Relaxed crystal structures

K2TeI2Cl4 (I4/m), relaxed in r2SCAN:
{"group": "I4/m", "cell": {"a": 7.637, "c": 10.794}, "sites": [["K", "4d", 0, 0.5, 0.25], ["Te", "2a", 0, 0, 0], ["I", "4e", 0, 0, 0.2733], ["Cl", "8h", 0.1424, 0.303, 0]]}

KICl2 (R-3m), relaxed in r2SCAN:
{"group": "R-3m", "cell": {"a": 5.946, "c": 12.767}, "sites": [["K", "3b", 0, 0, 0.5], ["I", "3a", 0, 0, 0], ["Cl", "6c", 0, 0, 0.2005]]}

KICl4 (I4/mcm), relaxed in r2SCAN:
{"group": "I4/mcm", "cell": {"a": 7.561, "c": 13.426}, "sites": [["K", "4a", 0, 0, 0.25], ["I", "4d", 0, 0.5, 0], ["Cl", "16l", 0.1682, 0.6682, 0.132]]}

K2TeCl4 (P4/mmm), relaxed in r2SCAN:
{"group": "P4/mmm", "cell": {"a": 7.318, "c": 4.212}, "sites": [["K", "2e", 0, 0.5, 0.5], ["Te", "1a", 0, 0, 0], ["Cl", "4j", 0.2518, 0.2518, 0]]}

K2TeI4 (P4/mmm), relaxed in r2SCAN:
{"group": "P4/mmm", "cell": {"a": 8.352, "c": 4.599}, "sites": [["K", "2e", 0, 0.5, 0.5], ["Te", "1a", 0, 0, 0], ["I", "4j", 0.2522, 0.2522, 0]]}

K2TeCl4 (I4/mmm), relaxed in r2SCAN:
{"group": "I4/mmm", "cell": {"a": 7.336, "c": 8.131}, "sites": [["K", "4d", 0, 0.5, 0.25], ["Te", "2a", 0, 0, 0], ["Cl", "8h", 0.2514, 0.2514, 0]]}

KICl4 (P4/mcc), relaxed in r2SCAN:
{"group": "P4/mcc", "cell": {"a": 6.876, "c": 8.588}, "sites": [["K", "2c", 0.5, 0.5, 0.25], ["I", "2b", 0, 0, 0], ["Cl", "8m", 0.3151, 0.1882, 0]]}

K2TeI4 (P4/mmm), no spin, relaxed in r2SCAN:
{"group": "P4/mmm", "cell": {"a": 8.352, "c": 4.599}, "sites": [["K", "2e", 0, 0.5, 0.5], ["Te", "1a", 0, 0, 0], ["I", "4j", 0.2522, 0.2522, 0]]}

KTe (P63/mmc), relaxed in PBE:
{"group": "P6_3/mmc", "cell": {"a": 5.656, "c": 12.457}, "sites": [["K", "2a", 0, 0, 0], ["K", "2c", "1/3", "2/3", 0.25], ["Te", "4f", "1/3", "2/3", 0.6362]]}

KICl2 (R-3m), relaxed in r2SCAN:
{"group": "R-3m", "cell": {"a": 4.977, "c": 23.353}, "sites": [["K", "3b", 0, 0, 0.5], ["I", "3a", 0, 0, 0], ["Cl", "6c", 0, 0, 0.1102]]}

KICl2 (P63/mmc), relaxed in PBE:
{"group": "P6_3/mmc", "cell": {"a": 4.853, "c": 16.859}, "sites": [["K", "2c", "1/3", "2/3", 0.25], ["I", "2a", 0, 0, 0], ["Cl", "4e", 0, 0, 0.1535]]}

KICl2 (P63/mmc), relaxed in r2SCAN:
{"group": "P6_3/mmc", "cell": {"a": 4.716, "c": 16.843}, "sites": [["K", "2c", "1/3", "2/3", 0.25], ["I", "2a", 0, 0, 0], ["Cl", "4e", 0, 0, 0.1529]]}

KICl2 (R-3m), relaxed in PBE:
{"group": "R-3m", "cell": {"a": 4.919, "c": 74.498}, "sites": [["K", "3b", 0, 0, 0.5], ["K", "6c", 0, 0, 0.2769], ["I", "3a", 0, 0, 0], ["I", "6c", 0, 0, 0.1128], ["Cl", "6c", 0, 0, 0.0348], ["Cl", "6c", 0, 0, 0.0781], ["Cl", "6c", 0, 0, 0.1475]]}

K2ICl3 (R-3m), relaxed in PBE:
{"group": "R-3m", "cell": {"a": 4.803, "c": 34.882}, "sites": [["K", "6c", 0, 0, 0.2169], ["I", "3a", 0, 0, 0], ["Cl", "6c", 0, 0, 0.0741], ["Cl", "3b", 0, 0, 0.5]]}

K3ICl4 (P-3m1), relaxed in PBE:
{"group": "P-3m1", "cell": {"a": 4.704, "c": 15.359}, "sites": [["K", "2d", "1/3", "2/3", 0.2687], ["K", "1b", 0, 0, 0.5], ["I", "1a", 0, 0, 0], ["Cl", "2c", 0, 0, 0.1682], ["Cl", "2d", "1/3", "2/3", 0.6151]]}

K3ICl4 (P-3m1), relaxed in r2SCAN:
{"group": "P-3m1", "cell": {"a": 4.617, "c": 15.23}, "sites": [["K", "2d", "1/3", "2/3", 0.2704], ["K", "1b", 0, 0, 0.5], ["I", "1a", 0, 0, 0], ["Cl", "2c", 0, 0, 0.1689], ["Cl", "2d", "1/3", "2/3", 0.6145]]}
